Relaxed surfaces of NbPbO3F (P21/c)

Miller indices refer to the conventional cell with roughly a = 12.4 Å, b = 5.0 Å, c = 5.6 Å, beta = 94.0°. A slab's termination, or an adsorbate's site, needn't be the most stable one. Unless it was free, the lattice is the bulk crystal's, which may come from another functional.

A (100) slab (4 F, 4 Nb, 12 O and 4 Pb atoms), relaxed in r2SCAN+rVV10:
24
Lattice="4.8934 0 0 0 5.6233 0 0 0 25.4608" pbc="T T F"
F 3.009 1.267 7.429
F 4.331 4.079 7.429
Pb 4.867 0.53 8.42
Pb 2.473 3.342 8.42
O 4.02 2.411 9.777
O 3.32 5.223 9.777
O 1.377 1.425 10.821
O 1.07 4.237 10.821
Nb 2.486 0.051 11.367
Nb 4.854 2.863 11.367
O 3.919 1.044 12.244
O 3.421 3.855 12.244
O 0.974 2.603 13.216
O 1.473 5.414 13.216
Nb 0.04 0.784 14.094
Nb 2.407 3.596 14.094
O 3.517 2.222 14.639
O 3.823 5.033 14.639
O 0.873 1.235 15.684
O 1.574 4.047 15.684
Pb 2.42 0.305 17.041
Pb 0.027 3.116 17.041
F 1.884 2.379 18.032
F 0.562 5.191 18.032
